Computed properties of Ca2LuWO6 (C2/m)

Ca2LuWO6 was built from Sr2LuWO6 (C2/m; itself a constructed crystal) by replacing Sr by Ca.

The DFT code relaxed the cell in r2SCAN, with the DFT code's soft PAW datasets, plane waves to 500 eV, Gaussian smearing of 0.1 eV. A copy was also relaxed with the hybrid HSE06 and PBEsol.

Computing times, on virtual CPUs of a shared AMD EPYC server
Method | k-points | One run
r2SCAN | 7×7×7 | 82 s on 1 CPU
PBEsol | 7×7×7 | 62 s on 1 CPU
r2SCAN+D3(BJ)-ATM | 7×7×7 | 41 s on 1 CPU
HSE06 | 7×7×7 | 68 s on 6 CPUs
HISS | 7×7×7 | 59 s on 6 CPUs
One run is the wall time to compute the 10-atom cell from scratch, at fixed geometry with those k-points, plus any analysis of its bands, orbitals and charges, which differs between methods.

A machine-learned potential finds that this structure, once disturbed, distorts and gains at least 18 meV per atom. HSE06 tends to make a metal's bands too wide and its moments too large, so a GGA is often nearer to measurement. The density of states is a broadened average over interpolated bands, and can be 20% or more from the value at the Fermi level itself.

The crystal is monoclinic (C2/m). Its primitive cell in extended XYZ format, in Å:
10
Lattice="4.8214 -2.8548 0.0231 4.8214 2.8548 0.0231 -3.2306 0 4.6322" pbc="T T T"
O 2.08 0 0.739
O 4.332 0 3.94
O 4.367 -1.375 1.541
O 2.045 1.375 3.138
O 2.045 -1.375 3.138
O 4.367 1.375 1.541
Ca 0.056 0 3.353
Ca 6.356 0 1.326
Lu 0 0 0
W 3.206 0 2.339

Property | Method and value
Formation energy (eV/atom) | r2SCAN gives −3.073, HSE06 gives −2.847, PBEsol gives −2.904
Volume per atom (Å³) | r2SCAN gives 12.79, HSE06 gives 12.85, PBEsol gives 12.65
Bulk modulus (GPa) | PBEsol gives 160
Density of states at E_F (states/eV per atom) | r2SCAN gives 0.45, HSE06 gives 0.25, PBEsol gives 0.43
Shear modulus (GPa) | PBEsol gives 70

It has no band gap in r2SCAN, and the states at the Fermi level are mainly W d. It has none in HSE06 or HISS either. The machine-learned potential PET-OMAD-S disagrees on the shear modulus, giving 39 GPa.

At 0 K, r2SCAN finds no imaginary vibration at the zone centre, though the machine-learned potential PET-OMAD-S finds it unstable, with imaginary vibration in a supercell of 80 atoms (down to 116i cm⁻¹).